Relaxed structures: Pnma LaAsTe(101) on Fm-3m KCl(100)

3 cells of LaAsTe(101) on 8 of KCl(100), with [10-1] along [001]; the film is strained by −0.5% and −4.2% in the plane and +2.2% along its normal. The learned potential PET-MAD placed the film on the substrate, for up to three pairs of terminations. DFT then relaxed up to 6 Å on each side of the interface, with the rest of the substrate held and the rest of the film rigid, and the same atoms of each slab alone.

The interface (48 As, 48 Cl, 48 K, 48 La and 48 Te atoms), relaxed in r2SCAN+rVV10:
240
Lattice="8.8252 8.8252 0 -8.8252 8.8252 0 0 0 57.6" pbc="T T F"
Cl -0.002 0.002 7.112
K -2.207 2.208 7.137
K 2.205 2.208 7.137
Cl -4.415 4.414 7.112
Cl -0.002 4.414 7.112
Cl 4.41 4.414 7.112
K -6.62 6.621 7.137
K -2.207 6.621 7.137
K 2.205 6.621 7.137
K 6.618 6.621 7.137
Cl -4.415 8.827 7.112
Cl -0.002 8.827 7.112
Cl 4.41 8.827 7.112
K -2.207 11.033 7.137
K 2.205 11.033 7.137
Cl -0.002 13.239 7.112
Cl -2.204 2.209 10.23
Cl 2.209 2.209 10.23
K -4.405 4.418 10.229
K 0.007 4.418 10.229
Cl -6.617 6.622 10.23
Cl -2.204 6.622 10.23
Cl 2.209 6.622 10.23
Cl 6.621 6.622 10.23
K -8.818 8.83 10.229
K -4.405 8.83 10.229
K 0.007 8.83 10.229
K 4.42 8.83 10.229
Cl -2.204 11.035 10.23
Cl 2.209 11.035 10.23
K -4.405 13.243 10.229
K 0.007 13.243 10.229
Cl 0 0 13.354
K -2.206 2.206 13.354
K 2.206 2.206 13.354
Cl -4.413 4.413 13.354
Cl 0 4.413 13.354
Cl 4.413 4.413 13.354
K -6.619 6.619 13.354
K -2.206 6.619 13.354
K 2.206 6.619 13.354
K 6.619 6.619 13.354
Cl -4.413 8.825 13.354
Cl 0 8.825 13.354
Cl 4.413 8.825 13.354
K -2.206 11.031 13.354
K 2.206 11.031 13.354
Cl 0 13.238 13.354
K 0 0 16.474
Cl -2.206 2.206 16.474
Cl 2.206 2.206 16.474
K -4.413 4.413 16.474
K 0 4.413 16.474
K 4.413 4.413 16.474
Cl -6.619 6.619 16.474
Cl -2.206 6.619 16.474
Cl 2.206 6.619 16.474
Cl 6.619 6.619 16.474
K -4.413 8.825 16.474
K 0 8.825 16.474
K 4.413 8.825 16.474
Cl -2.206 11.031 16.474
Cl 2.206 11.031 16.474
K 0 13.238 16.474
Cl -0.007 4.397 19.436
K 2.318 6.722 19.502
Cl 4.492 8.901 19.526
K -2.107 11.123 19.537
K -6.602 6.638 19.627
K -2.256 6.561 19.565
Cl -0.079 8.735 19.622
Cl -4.387 8.839 19.561
K -6.661 10.975 19.556
K 6.612 11.031 19.556
Cl -4.492 13.153 19.626
K 6.54 6.564 19.704
Cl 8.782 8.79 19.66
K 2.153 10.947 19.707
Cl 4.37 13.194 19.671
Cl 0.081 13.315 19.657
K 0.353 4.724 22.303
Cl 2.489 6.89 22.457
K -4.083 9.159 22.534
Cl -2.003 11.216 22.519
Cl 1.742 2.024 22.685
Cl -2.368 6.06 22.701
K -0.204 17.362 22.744
K 4.39 4.434 22.796
Cl 6.517 6.546 22.827
K 0.04 8.789 22.78
Cl 2.136 10.913 22.831
K 4.081 13.046 22.767
Cl -6.227 7.022 23.087
K -0.019 13.22 23.527
Cl -1.601 2.716 23.778
K 4.389 8.776 24.135
Te 1.014 5.332 25.506
Te -2.068 8.234 25.523
Te -4.912 11.081 25.526
La 0.706 2.17 25.613
La -2.153 5.021 25.613
La -5.292 7.856 25.814
Te 7.44 8.755 26.537
Te 4.438 11.752 26.535
Te 1.402 14.534 26.585
As 3.544 7.864 27.546
As 0.616 10.816 27.541
As -2.329 13.759 27.541
La 3.321 4.661 27.63
La 0.34 7.641 27.627
La -2.589 10.555 27.649
As -1.311 3.005 27.905
As -4.214 5.913 27.958
As -7.232 8.929 27.957
As 1.168 2.556 28.62
As -1.759 5.485 28.62
As -4.71 8.429 28.699
La 5.442 9.754 28.933
La 2.486 12.682 28.974
La -0.454 15.623 28.972
As 5.161 6.531 29.133
As 2.217 9.473 29.134
As -0.73 12.407 29.142
Te 1.382 5.702 29.954
Te -1.556 8.642 29.984
Te -4.503 11.587 29.984
La -0.758 3.551 31.059
La -3.7 6.492 31.059
Te 7.827 9.196 31.137
La -6.641 9.434 31.059
Te 4.885 12.137 31.137
Te 1.943 15.079 31.137
La 3.86 5.24 31.928
La 0.918 8.181 31.928
Te 4.101 8.417 31.856
La -2.024 11.123 31.928
Te 1.159 11.358 31.856
Te -1.783 14.3 31.856
Te 1.716 3.101 33.062
Te -1.226 6.043 33.062
Te -4.168 8.985 33.062
As -2.023 2.26 33.9
As -4.965 5.202 33.9
La 6.552 7.899 33.939
As -7.906 8.143 33.9
La 3.61 10.841 33.939
La 0.669 13.782 33.939
As 1.954 6.224 34.372
As -0.987 9.166 34.372
As -3.929 12.108 34.372
As 4.387 5.811 35.028
As 1.445 8.753 35.028
As -1.497 11.695 35.028
As -0.445 0.946 35.501
As -3.387 3.888 35.501
La -0.204 4.134 35.468
As -6.329 6.83 35.501
La -3.146 7.076 35.468
La -6.088 10.017 35.468
Te 4.632 8.928 36.341
Te 1.69 11.869 36.341
Te -1.252 14.811 36.341
La 2.486 6.794 37.476
La -0.456 9.736 37.476
La -3.398 12.678 37.476
Te 2.245 3.614 37.554
Te -0.696 6.556 37.554
Te -3.638 9.498 37.554
Te -1.481 2.835 38.273
Te -4.423 5.777 38.273
La 7.104 8.483 38.346
Te -7.364 8.719 38.273
La 4.162 11.425 38.346
La 1.22 14.367 38.346
Te 4.96 6.345 39.479
Te 2.018 9.287 39.479
Te -0.924 12.228 39.479
As 1.221 5.504 40.318
As -1.721 8.446 40.318
As -4.662 11.387 40.318
La 0.971 2.318 40.357
La -1.971 5.259 40.357
La -4.913 8.201 40.357
As 5.198 9.468 40.79
As 2.256 12.41 40.79
As -0.685 15.352 40.79
As 7.631 9.055 41.446
As 4.689 11.997 41.446
As 1.747 14.938 41.446
As 2.798 4.19 41.918
As -0.143 7.132 41.918
La 3.04 7.378 41.886
As -3.085 10.073 41.918
La 0.098 10.319 41.886
La -2.844 13.261 41.886
Te -0.949 3.346 42.759
Te -3.891 6.288 42.759
Te -6.833 9.23 42.759
La 5.73 10.038 43.894
La 2.788 12.98 43.894
La -0.154 15.922 43.894
Te 5.489 6.858 43.972
Te 2.547 9.8 43.972
Te -0.394 12.742 43.972
Te 1.763 6.079 44.691
Te -1.179 9.021 44.691
Te -4.12 11.963 44.691
La 1.522 2.902 44.763
La -1.419 5.844 44.763
La -4.361 8.786 44.763
Te -0.628 0.743 45.931
Te -3.57 3.685 45.931
Te -6.511 6.627 45.931
As 4.483 8.802 46.789
As 1.541 11.744 46.789
As -1.401 14.685 46.789
La 4.193 5.562 46.866
La 1.251 8.504 46.866
La -1.69 11.446 46.866
As -0.446 3.882 47.099
As -3.388 6.824 47.099
As -6.329 9.766 47.099
As 2.046 3.443 47.778
As -0.896 6.385 47.778
As -3.837 9.327 47.778
As 6.03 7.413 48.326
As 3.088 10.354 48.326
La 6.28 10.605 48.342
As 0.146 13.296 48.326
La 3.338 13.546 48.342
La 0.396 16.488 48.342
Te 2.261 6.562 49.251
Te -0.68 9.504 49.251
Te -3.622 12.446 49.251
La 0.09 4.431 49.911
La -2.851 7.373 49.911
La -5.793 10.315 49.911
Te -0.098 1.299 50.503
Te -3.04 4.241 50.503
Te -5.982 7.183 50.503

The strained slab of Pnma LaAsTe(101) alone (48 As, 48 La and 48 Te atoms), relaxed in r2SCAN+rVV10:
144
Lattice="8.8252 8.8252 0 -8.8252 8.8252 0 0 0 38.4" pbc="T T F"
Te 0.907 5.217 6.612
Te -2.035 8.159 6.612
Te -4.976 11.1 6.612
La 0.72 2.087 7.124
La -2.222 5.029 7.124
La -5.164 7.97 7.125
Te 7.412 8.777 7.901
Te 4.472 11.718 7.901
Te 1.528 14.658 7.898
La 3.308 4.676 8.818
La 0.366 7.618 8.817
As 3.575 7.885 8.788
La -2.576 10.56 8.817
As 0.633 10.827 8.788
As -2.308 13.769 8.787
As -1.3 3.008 9.29
As -4.24 5.951 9.292
As -7.182 8.894 9.292
As 1.213 2.579 9.981
As -1.728 5.521 9.98
As -4.67 8.463 9.981
La 5.43 9.735 10.277
La 2.489 12.677 10.275
La -0.453 15.618 10.275
As 5.14 6.505 10.388
As 2.198 9.447 10.388
As -0.744 12.389 10.388
Te 1.413 5.724 11.209
Te -1.528 8.666 11.209
Te -4.47 11.608 11.209
La -0.737 3.565 12.349
La -3.678 6.506 12.349
La -6.62 9.448 12.349
Te 7.848 9.21 12.427
Te 4.906 12.152 12.427
Te 1.965 15.093 12.427
Te 4.122 8.431 13.146
Te 1.18 11.373 13.146
Te -1.761 14.314 13.146
La 3.881 5.254 13.219
La 0.94 8.196 13.219
La -2.002 11.137 13.219
Te 1.737 3.115 14.352
Te -1.204 6.057 14.352
Te -4.146 8.999 14.352
As -2.002 2.274 15.19
As -4.943 5.216 15.19
La 6.573 7.913 15.23
As -7.885 8.158 15.19
La 3.632 10.855 15.23
La 0.69 13.797 15.23
As 1.976 6.239 15.663
As -0.966 9.18 15.663
As -3.908 12.122 15.663
As 4.408 5.825 16.319
As 1.466 8.767 16.319
As -1.475 11.709 16.319
As -0.424 0.96 16.791
As -3.366 3.902 16.791
La -0.183 4.148 16.759
As -6.307 6.844 16.791
La -3.125 7.09 16.759
La -6.066 10.032 16.759
Te 4.653 8.942 17.632
Te 1.712 11.884 17.632
Te -1.23 14.825 17.632
Te 2.267 3.628 18.845
Te -0.675 6.57 18.845
La 2.507 6.809 18.767
Te -3.617 9.512 18.845
La -0.434 9.75 18.767
La -3.376 12.692 18.767
Te -1.459 2.85 19.564
Te -4.401 5.791 19.564
La 7.125 8.498 19.636
Te -7.343 8.733 19.564
La 4.183 11.439 19.636
La 1.242 14.381 19.636
Te 4.981 6.359 20.77
Te 2.039 9.301 20.77
Te -0.902 12.242 20.77
La 0.992 2.332 21.647
La -1.95 5.274 21.647
As 1.242 5.518 21.608
La -4.891 8.215 21.647
As -1.699 8.46 21.608
As -4.641 11.402 21.608
As 5.22 9.482 22.08
As 2.278 12.424 22.08
As -0.664 15.366 22.08
As 7.652 9.069 22.736
As 4.71 12.011 22.736
As 1.769 14.953 22.736
As 2.82 4.204 23.209
As -0.122 7.146 23.209
La 3.061 7.392 23.176
As -3.064 10.088 23.209
La 0.119 10.334 23.176
La -2.822 13.275 23.176
Te -0.928 3.361 24.049
Te -3.87 6.302 24.049
Te -6.811 9.244 24.049
La 5.751 10.052 25.184
La 2.809 12.994 25.184
La -0.132 15.936 25.184
Te 5.511 6.872 25.262
Te 2.569 9.814 25.262
Te -0.373 12.756 25.262
Te 1.784 6.093 25.981
Te -1.157 9.035 25.981
Te -4.099 11.977 25.981
La 1.544 2.916 26.054
La -1.398 5.858 26.054
La -4.34 8.8 26.054
Te -0.607 0.757 27.222
Te -3.548 3.699 27.222
Te -6.49 6.641 27.222
As 4.504 8.816 28.079
As 1.562 11.758 28.079
As -1.379 14.7 28.079
La 4.215 5.577 28.157
La 1.273 8.518 28.157
La -1.669 11.46 28.157
As -0.424 3.897 28.39
As -3.366 6.838 28.39
As -6.308 9.78 28.39
As 2.067 3.457 29.068
As -0.874 6.399 29.068
As -3.816 9.341 29.068
As 6.051 7.427 29.617
As 3.11 10.369 29.617
La 6.301 10.619 29.632
As 0.168 13.31 29.617
La 3.359 13.56 29.632
La 0.418 16.502 29.632
Te 2.283 6.577 30.541
Te -0.659 9.518 30.541
Te -3.6 12.46 30.541
La 0.112 4.446 31.201
La -2.83 7.387 31.201
La -5.772 10.329 31.201
Te -0.077 1.313 31.793
Te -3.019 4.255 31.793
Te -5.96 7.197 31.793
